Relaxed structures: Pnma Cr3C(010) on Fm-3m CaF2(111)

4 cells of Cr3C(010) on 7 of CaF2(111), with [100] along [2-31]; the film is strained by −1.7% and −2.1% in the plane and +1.9% along its normal. The learned potential PET-MAD placed the film on the substrate, for up to three pairs of terminations. DFT then relaxed up to 6 Å on each side of the interface, with the rest of the substrate held and the rest of the film rigid, and the same atoms of each slab alone.

The interface (32 C, 42 Ca, 96 Cr and 84 F atoms), relaxed in r2SCAN+rVV10:
254
Lattice="-1.9187 9.9698 0 -7.6747 -6.6465 0 0 0 44.8" pbc="T T F"
F -5.752 -3.321 6.711
F -7.67 0.002 6.711
F -3.833 0.002 6.711
F -9.589 3.325 6.711
F -5.752 3.325 6.711
F -1.914 3.325 6.711
F -3.833 6.649 6.711
Ca -7.673 -2.217 7.52
Ca -3.835 -2.217 7.52
Ca -5.754 1.106 7.52
Ca -1.917 1.106 7.52
Ca -7.673 4.429 7.52
Ca -3.835 4.429 7.52
Ca -1.917 7.753 7.52
F -7.67 -4.431 8.31
F -5.752 -1.108 8.31
F -1.914 -1.108 8.31
F -7.67 2.216 8.31
F -3.833 2.216 8.31
F -5.752 5.539 8.31
F -1.914 5.539 8.31
F -7.674 -2.216 9.853
F -3.837 -2.216 9.853
F -5.756 1.107 9.853
F -1.918 1.107 9.853
F -7.674 4.431 9.853
F -3.837 4.43 9.853
F -1.918 7.754 9.853
Ca -7.678 -4.432 10.637
Ca -5.76 -1.108 10.637
Ca -1.922 -1.108 10.637
Ca -7.678 2.215 10.637
Ca -3.841 2.215 10.637
Ca -5.76 5.538 10.637
Ca -1.922 5.538 10.637
F -5.756 -3.325 11.425
F -7.675 -0.002 11.425
F -3.837 -0.002 11.425
F -5.756 3.322 11.425
F -1.919 3.322 11.425
F -3.837 6.645 11.425
F -1.919 9.968 11.425
F -7.675 -4.431 12.996
F -5.756 -1.108 12.996
F -1.919 -1.108 12.996
F -7.675 2.216 12.996
F -3.837 2.216 12.996
F -5.756 5.539 12.996
F -1.919 5.539 12.996
Ca -5.756 -3.323 13.78
Ca -7.675 0 13.78
Ca -3.837 0 13.78
Ca 0 0 13.78
Ca -5.756 3.323 13.78
Ca -1.919 3.323 13.78
Ca -3.837 6.646 13.78
F -7.675 -2.216 14.563
F -3.837 -2.216 14.563
F -5.756 1.108 14.563
F -1.919 1.108 14.563
F -7.675 4.431 14.563
F -3.837 4.431 14.563
F -1.919 7.754 14.563
F -5.756 -3.323 16.13
F -7.675 0 16.13
F -3.837 0 16.13
F 0 0 16.13
F -5.756 3.323 16.13
F -1.919 3.323 16.13
F -3.837 6.646 16.13
Ca -7.675 -2.216 16.913
Ca -3.837 -2.216 16.913
Ca -5.756 1.108 16.913
Ca -1.919 1.108 16.913
Ca -7.675 4.431 16.913
Ca -3.837 4.431 16.913
Ca -1.919 7.754 16.913
F -7.675 -4.431 17.696
F -5.756 -1.108 17.696
F -1.919 -1.108 17.696
F -7.675 2.216 17.696
F -3.837 2.216 17.696
F -5.756 5.539 17.696
F -1.919 5.539 17.696
F -1.923 7.728 19.248
F -7.67 -2.221 19.266
F -3.846 -2.203 19.259
F -5.747 1.109 19.267
F -1.92 1.114 19.251
F -7.665 4.436 19.256
F -3.844 4.435 19.255
Ca -7.678 -4.443 20.036
Ca -5.747 -1.111 20.031
Ca -1.919 -1.119 20.04
Ca -7.672 2.212 20.017
Ca -3.837 2.236 20.045
Ca -5.746 5.547 20.05
Ca -1.94 5.534 20.048
F -5.734 -3.336 20.839
F -7.682 -0.011 20.81
F -3.791 0.056 20.837
F -5.764 3.346 20.832
F -1.934 3.318 20.827
F -3.875 6.652 20.84
F -1.912 9.912 20.759
F -7.731 -4.596 22.308
F -5.638 -1.032 22.332
F -1.867 -1.144 22.388
F -7.668 2.237 22.35
F -2.048 5.549 22.37
F -3.889 2.317 22.456
F -5.713 5.522 22.483
Ca -7.642 -0.103 23.096
Ca -1.921 9.881 23.111
Ca -5.729 -3.312 23.154
Ca -3.882 0.088 23.158
Ca -1.859 3.293 23.165
Ca -5.865 3.377 23.193
F -7.644 -2.265 23.279
Ca -3.777 6.66 23.298
F -3.712 -2.096 23.859
F -1.938 1.031 23.877
F -5.875 1.17 23.931
F -7.935 4.482 24.015
F -1.717 7.723 23.997
F -3.755 4.478 24.262
Cr -1.921 0.806 25.835
Cr -6.818 -5.145 25.921
Cr -3.736 -1.964 25.854
Cr -5.996 1.443 25.907
Cr -1.418 7.101 25.934
Cr -2.358 4.873 26.007
Cr -4.657 3.796 26.057
Cr -5.944 -2.858 26.204
C -2.176 -0.913 26.825
Cr -8.142 -3.002 26.862
Cr -6.674 -0.516 26.986
Cr -4.043 0.334 27.013
Cr -2.765 2.558 27.039
Cr -6.993 3.558 26.99
Cr -5.692 6.004 26.954
Cr -3.279 7.184 26.958
Cr -1.955 9.39 27.006
C -7.751 1.707 27.068
C -4.959 -1.423 27.248
C -8.566 -1.082 27.165
C -0.855 1.68 27.157
C -4.75 2.219 27.236
C -3.903 5.262 27.187
C -5.61 -4.48 27.316
Cr -3.305 -1.775 28.345
Cr -7.092 -5.137 28.448
Cr -5.818 -2.796 28.449
Cr -8.71 0.523 28.374
Cr -1.917 0.455 28.421
Cr -6.183 1.477 28.43
Cr -4.793 3.842 28.415
Cr -2.338 4.877 28.391
Cr -7.759 -1.615 29.125
Cr -3.903 1.686 29.145
Cr -8.147 2.695 29.104
Cr -1.424 2.703 29.122
Cr -4.316 6.055 29.128
Cr -5.26 -0.604 29.156
Cr -6.755 4.974 29.153
Cr -2.95 8.345 29.195
Cr -6.868 -3.791 30.446
Cr -4.399 -2.784 30.437
Cr -3.03 -0.47 30.442
Cr -7.294 0.542 30.444
Cr -0.549 0.551 30.437
C -9.073 1.446 30.444
C -2.353 1.445 30.435
Cr -5.932 2.86 30.443
Cr -3.431 3.864 30.43
C -8.149 4.256 30.439
C -1.443 4.264 30.427
Cr -2.089 6.173 30.437
C -4.335 7.593 30.441
C -6.204 -1.869 30.45
C -5.303 0.959 30.454
C -5.223 4.774 30.451
Cr -7.739 -1.656 31.727
Cr -5.273 -0.606 31.73
Cr -3.902 1.668 31.727
Cr -8.151 2.717 31.73
Cr -1.435 2.717 31.73
Cr -6.78 4.991 31.727
Cr -4.313 6.04 31.73
Cr -2.943 8.314 31.727
Cr -7.095 -5.115 32.481
Cr -5.723 -2.841 32.478
Cr -3.258 -1.792 32.481
Cr -8.601 0.482 32.478
Cr -1.886 0.482 32.478
Cr -6.136 1.532 32.481
Cr -4.764 3.806 32.478
Cr -2.299 4.855 32.481
C -5.712 -4.395 33.789
Cr -7.955 -2.986 33.761
C -4.806 -1.566 33.779
C -8.59 -1.071 33.789
C -1.874 -1.071 33.789
Cr -6.611 -0.664 33.764
Cr -4.118 0.337 33.761
C -7.684 1.758 33.779
C -0.969 1.758 33.779
C -4.752 2.252 33.789
Cr -2.773 2.659 33.764
Cr -6.996 3.66 33.761
C -3.847 5.081 33.779
Cr -5.651 5.982 33.764
Cr -3.159 6.983 33.761
Cr -1.814 9.306 33.764
Cr -7.087 -5.16 35.063
Cr -5.758 -2.81 35.063
Cr -3.249 -1.836 35.063
Cr -8.636 0.513 35.063
Cr -1.921 0.513 35.063
Cr -6.127 1.487 35.063
Cr -4.799 3.836 35.063
Cr -2.29 4.81 35.063
Cr -7.714 -1.598 35.839
Cr -5.205 -0.619 35.838
Cr -3.877 1.725 35.839
Cr -8.083 2.704 35.838
Cr -1.367 2.704 35.838
Cr -6.755 5.049 35.839
Cr -4.245 6.027 35.838
Cr -2.917 8.372 35.839
C -6.149 -1.944 37.071
C -5.333 0.982 37.057
C -9.027 1.379 37.071
C -2.312 1.379 37.071
C -8.211 4.305 37.057
C -1.496 4.305 37.057
C -5.19 4.702 37.071
C -4.374 7.628 37.057
Cr -6.861 -3.788 37.192
Cr -4.377 -2.786 37.196
Cr -3.023 -0.465 37.192
Cr -7.255 0.537 37.196
Cr -0.54 0.537 37.196
Cr -5.902 2.858 37.192
Cr -3.418 3.86 37.196
Cr -2.064 6.181 37.192
Cr -7.725 -1.492 38.143
Cr -5.093 -0.629 38.142
Cr -3.888 1.831 38.143
Cr -7.971 2.694 38.142
Cr -1.256 2.694 38.142
Cr -6.766 5.154 38.143
Cr -4.134 6.017 38.142
Cr -2.929 8.477 38.143

The strained slab of Pnma Cr3C(010) alone (32 C and 96 Cr atoms), relaxed in r2SCAN+rVV10:
128
Lattice="-1.9187 9.9698 0 -7.6747 -6.6465 0 0 0 25.6" pbc="T T F"
Cr -7.214 -5.013 6.75
Cr -6.115 -2.741 6.766
Cr -3.386 -1.696 6.753
Cr -8.905 0.634 6.816
Cr -2.283 0.572 6.764
Cr -6.392 1.596 6.813
Cr -5.068 3.958 6.815
Cr -2.554 4.914 6.813
Cr -8.178 -2.881 7.781
Cr -6.815 -0.545 7.784
Cr -4.341 0.445 7.781
Cr -2.973 2.777 7.784
Cr -7.234 3.839 7.767
Cr -5.901 6.251 7.806
Cr -3.396 7.16 7.768
Cr -2.065 9.581 7.807
C -5.027 -1.447 7.885
C -8.738 -0.985 7.921
C -1.187 1.868 7.877
C -7.982 2.018 7.906
C -4.899 2.341 7.92
C -4.141 5.338 7.907
C -5.882 -4.263 7.992
C -2.045 -0.944 7.99
Cr -8.863 0.654 9.145
Cr -6.384 1.656 9.146
Cr -5.026 3.976 9.146
Cr -2.546 4.977 9.147
Cr -7.336 -4.979 9.199
Cr -5.998 -2.673 9.188
Cr -3.499 -1.657 9.199
Cr -2.16 0.648 9.186
Cr -7.977 -1.481 9.912
Cr -5.488 -0.478 9.908
Cr -4.14 1.842 9.912
Cr -8.355 2.841 9.911
Cr -1.65 2.844 9.908
Cr -6.989 5.158 9.926
Cr -4.517 6.163 9.912
Cr -3.152 8.481 9.925
C -6.464 -5.563 11.207
Cr -7.085 -3.648 11.218
Cr -4.619 -2.624 11.22
C -2.626 -2.24 11.207
C -6.424 -1.728 11.21
Cr -3.248 -0.325 11.218
Cr -7.491 0.685 11.207
Cr -0.781 0.699 11.22
C -5.509 1.087 11.203
C -2.586 1.595 11.21
Cr -6.133 2.996 11.214
Cr -3.654 4.008 11.208
C -1.672 4.41 11.203
C -5.448 4.903 11.221
Cr -2.295 6.32 11.214
C -1.611 8.227 11.221
Cr -7.959 -1.512 12.497
Cr -5.493 -0.463 12.499
Cr -4.122 1.811 12.497
Cr -8.371 2.86 12.499
Cr -1.655 2.86 12.499
Cr -7 5.134 12.497
Cr -4.534 6.184 12.499
Cr -3.163 8.457 12.497
Cr -5.944 -2.698 13.248
Cr -8.822 0.626 13.248
Cr -2.106 0.626 13.248
Cr -4.984 3.949 13.248
Cr -7.315 -4.971 13.251
Cr -3.478 -1.648 13.251
Cr -6.356 1.675 13.251
Cr -2.519 4.998 13.251
Cr -8.175 -2.843 14.531
C -5.026 -1.422 14.548
Cr -6.831 -0.521 14.533
Cr -4.338 0.48 14.531
C -7.904 1.901 14.548
C -1.189 1.901 14.548
Cr -2.994 2.802 14.533
Cr -7.216 3.803 14.531
C -4.067 5.224 14.548
Cr -5.872 6.125 14.533
Cr -3.379 7.127 14.531
Cr -2.034 9.449 14.533
C -5.932 -4.251 14.559
C -2.094 -0.928 14.559
C -4.972 2.395 14.559
C -1.135 5.718 14.559
Cr -7.307 -5.016 15.833
Cr -5.978 -2.667 15.833
Cr -3.47 -1.693 15.833
Cr -8.856 0.656 15.833
Cr -2.141 0.656 15.833
Cr -6.348 1.63 15.833
Cr -5.019 3.98 15.833
Cr -2.51 4.954 15.833
Cr -7.934 -1.455 16.608
Cr -5.425 -0.476 16.607
Cr -4.097 1.869 16.608
Cr -8.303 2.848 16.607
Cr -1.588 2.848 16.607
Cr -6.975 5.192 16.608
Cr -4.466 6.171 16.607
Cr -3.138 8.515 16.608
C -6.513 -5.522 17.826
C -2.675 -2.198 17.826
C -6.369 -1.801 17.841
C -5.553 1.125 17.826
C -2.532 1.522 17.841
C -1.716 4.448 17.826
C -5.41 4.846 17.841
C -1.573 8.169 17.841
Cr -7.081 -3.645 17.962
Cr -4.597 -2.643 17.966
Cr -3.244 -0.322 17.962
Cr -7.475 0.68 17.966
Cr -0.76 0.68 17.966
Cr -6.122 3.001 17.962
Cr -3.638 4.003 17.966
Cr -2.284 6.325 17.962
Cr -7.946 -1.349 18.913
Cr -5.314 -0.486 18.912
Cr -4.108 1.974 18.913
Cr -8.192 2.837 18.912
Cr -1.476 2.838 18.912
Cr -6.986 5.298 18.913
Cr -4.354 6.161 18.912
Cr -3.149 8.621 18.913
